Relaxed surfaces of NbSc2N3 (I4/mmm)

Miller indices refer to the conventional cell with roughly a = 3.2 Å, c = 13.6 Å. A slab's termination, or an adsorbate's site, needn't be the most stable one. Unless it was free, the lattice is the bulk crystal's, which may come from another functional.

A (001) slab (6 N, 2 Nb and 4 Sc atoms), relaxed in RPBE:
12
Lattice="3.1717 0 0 0 3.1717 0 0 0 26.1334" pbc="T T F"
Sc 0 0 7.513
N 1.586 1.586 7.465
N 0 0 9.674
Nb 1.586 1.586 9.692
Sc 0 0 11.937
N 1.586 1.586 11.916
N 0 0 14.217
Sc 1.586 1.586 14.197
Nb 0 0 16.441
N 1.586 1.586 16.46
Sc 1.586 1.586 18.62
N 0 0 18.669

A (001) slab with O added as an adsorbate (24 N, 8 Nb, 1 O and 16 Sc atoms), relaxed in RPBE with the first 24 atoms held:
49
Lattice="6.3435 0 0 0 6.3435 0 0 0 26.1334" pbc="T T F"
N 1.586 1.586 6.215
N 4.758 1.586 6.215
N 1.586 4.758 6.215
N 4.758 4.758 6.215
Sc 0 0 6.263
Sc 3.172 0 6.263
Sc 0 3.172 6.263
Sc 3.172 3.172 6.263
N 0 0 8.424
N 3.172 0 8.424
Nb 1.586 1.586 8.442
Nb 4.758 1.586 8.442
N 0 3.172 8.424
N 3.172 3.172 8.424
Nb 1.586 4.758 8.442
Nb 4.758 4.758 8.442
Sc 0 0 10.687
Sc 3.172 0 10.687
N 1.586 1.586 10.666
N 4.758 1.586 10.666
Sc 0 3.172 10.687
Sc 3.172 3.172 10.687
N 1.586 4.758 10.666
N 4.758 4.758 10.666
Sc 1.586 1.598 12.915
Sc 1.586 4.746 12.915
N 3.183 0 12.978
N 6.332 0 12.978
Sc 4.758 1.593 12.971
N 0.003 3.172 12.981
N 3.169 3.172 12.981
Sc 4.758 4.751 12.971
Nb 0.121 0 15.208
Nb 3.051 0 15.208
N 1.586 1.574 15.244
N 4.758 1.621 15.195
Nb 0.137 3.172 15.23
Nb 3.035 3.172 15.23
N 4.758 4.723 15.195
N 1.586 4.769 15.244
N 3.307 0 17.203
N 6.208 0 17.203
Sc 4.758 1.608 17.317
Sc 4.758 4.735 17.317
N 0.022 3.172 17.405
N 3.15 3.172 17.405
Sc 1.586 1.455 17.78
Sc 1.586 4.889 17.78
O 1.586 0 19.108

A (001) slab (24 N, 8 Nb and 16 Sc atoms), relaxed in RPBE with the first 24 atoms held:
48
Lattice="6.3435 0 0 0 6.3435 0 0 0 26.1334" pbc="T T F"
N 1.586 1.586 6.215
N 4.758 1.586 6.215
N 1.586 4.758 6.215
N 4.758 4.758 6.215
Sc 0 0 6.263
Sc 3.172 0 6.263
Sc 0 3.172 6.263
Sc 3.172 3.172 6.263
N 0 0 8.424
N 3.172 0 8.424
Nb 1.586 1.586 8.442
Nb 4.758 1.586 8.442
N 0 3.172 8.424
N 3.172 3.172 8.424
Nb 1.586 4.758 8.442
Nb 4.758 4.758 8.442
Sc 0 0 10.687
Sc 3.172 0 10.687
N 1.586 1.586 10.666
N 4.758 1.586 10.666
Sc 0 3.172 10.687
Sc 3.172 3.172 10.687
N 1.586 4.758 10.666
N 4.758 4.758 10.666
N 0 0 12.965
N 3.172 0 12.965
Sc 1.586 1.586 12.953
Sc 4.758 1.586 12.951
N 0 3.172 12.965
N 3.172 3.172 12.965
Sc 1.586 4.758 12.953
Sc 4.758 4.758 12.951
Nb 0 0 15.189
Nb 3.172 0 15.189
N 1.586 1.586 15.206
N 4.758 1.586 15.207
Nb 0 3.172 15.189
Nb 3.171 3.172 15.189
N 1.586 4.758 15.206
N 4.758 4.757 15.207
N 0 0 17.413
N 3.172 0 17.413
Sc 1.586 1.586 17.364
Sc 4.758 1.586 17.366
N 0 3.172 17.413
N 3.172 3.172 17.413
Sc 1.586 4.758 17.364
Sc 4.758 4.757 17.366

A (110) slab (12 N, 4 Nb and 8 Sc atoms), relaxed in RPBE:
24
Lattice="4.4855 0 0 -2.2428 6.7443 0 0 0 21.6283" pbc="T T F"
N 2.243 0 7.429
N 0 2.169 7.412
N 2.243 4.575 7.412
Sc 2.243 2.232 7.477
Sc 0 4.512 7.477
Nb 0 0 7.66
N 2.243 2.238 9.639
N 0 4.506 9.639
N 0 0 9.719
Nb 2.243 0 9.668
Sc 0 2.255 9.709
Sc 2.243 4.489 9.709
N 2.243 0 11.91
Sc 2.243 2.255 11.919
Sc 0 4.489 11.919
Nb 0 0 11.96
N 0 2.238 11.99
N 2.243 4.506 11.99
Nb 2.243 0 13.968
N 0 0 14.199
Sc 0 2.232 14.152
N 2.243 2.169 14.216
Sc 2.243 4.512 14.152
N 0 4.575 14.216

A (110) slab with O added as an adsorbate (24 N, 8 Nb, 1 O and 16 Sc atoms), relaxed in RPBE with the first 24 atoms held:
49
Lattice="2.2428 6.7443 0 -8.971 0 0 0 0 21.6283" pbc="T T F"
N -6.728 0 6.179
N -2.243 0 6.179
Sc -6.728 2.232 6.227
N -4.486 2.169 6.162
Sc -2.243 2.232 6.227
N 0 2.169 6.162
Sc -4.486 4.512 6.227
Sc 0 4.512 6.227
N -6.728 4.575 6.162
N -2.243 4.575 6.162
Nb -4.486 0 6.41
Nb 0 0 6.41
Nb -6.728 0 8.418
Nb -2.243 0 8.418
N -6.728 2.238 8.389
N -2.243 2.238 8.389
N -4.486 4.506 8.389
N 0 4.506 8.389
N -4.486 0 8.469
N 0 0 8.469
Sc -4.486 2.255 8.459
Sc 0 2.255 8.459
Sc -6.728 4.489 8.459
Sc -2.243 4.489 8.459
Nb -8.913 0.002 10.669
N -6.728 0 10.669
N -2.242 0 10.662
Sc -6.723 2.225 10.711
N -4.487 2.23 10.739
N 0.001 2.236 10.737
Sc -2.249 2.256 10.671
N -6.726 4.515 10.738
Sc -4.49 4.52 10.71
N -2.243 4.508 10.737
Sc 0.006 4.489 10.67
Nb -2.302 6.742 10.67
Nb -2.243 0 12.705
N -8.95 0.004 12.88
N -2.24 2.142 12.95
N -6.731 2.211 12.945
Sc -4.495 2.239 12.913
Sc 0.012 2.228 12.906
Sc -6.718 4.506 12.913
N -4.481 4.534 12.945
Sc -2.253 4.517 12.906
N 0 4.603 12.95
N -2.263 6.741 12.88
Nb -6.727 0 13.331
O -6.73 0.001 15.067

A (110) slab (24 N, 8 Nb and 16 Sc atoms), relaxed in RPBE with the first 24 atoms held:
48
Lattice="2.2428 6.7443 0 -8.971 0 0 0 0 21.6283" pbc="T T F"
N -6.728 0 6.179
N -2.243 0 6.179
Sc -6.728 2.232 6.227
N -4.486 2.169 6.162
Sc -2.243 2.232 6.227
N 0 2.169 6.162
Sc -4.486 4.512 6.227
Sc 0 4.512 6.227
N -6.728 4.575 6.162
N -2.243 4.575 6.162
Nb -4.486 0 6.41
Nb 0 0 6.41
Nb -6.728 0 8.418
Nb -2.243 0 8.418
N -6.728 2.238 8.389
N -2.243 2.238 8.389
N -4.486 4.506 8.389
N 0 4.506 8.389
N -4.486 0 8.469
N 0 0 8.469
Sc -4.486 2.255 8.459
Sc 0 2.255 8.459
Sc -6.728 4.489 8.459
Sc -2.243 4.489 8.459
Nb -8.966 0 10.697
N -6.728 0 10.657
Nb -4.491 0 10.697
N -2.242 0 10.659
N -4.485 2.239 10.736
N -0.002 2.239 10.735
Sc -6.728 2.254 10.666
Sc -2.243 2.256 10.666
N -6.729 4.505 10.735
Sc -4.485 4.49 10.666
N -2.241 4.505 10.735
Sc 0 4.488 10.666
Nb -6.727 0 12.713
Nb -2.243 0 12.713
N -4.485 0.001 12.94
N 0 -0.001 12.939
Sc -4.485 2.232 12.897
Sc 0 2.231 12.897
Sc -6.729 4.513 12.897
Sc -2.242 4.513 12.897
N -6.728 2.168 12.964
N -2.243 2.169 12.963
N -4.485 4.576 12.964
N 0.001 4.576 12.963
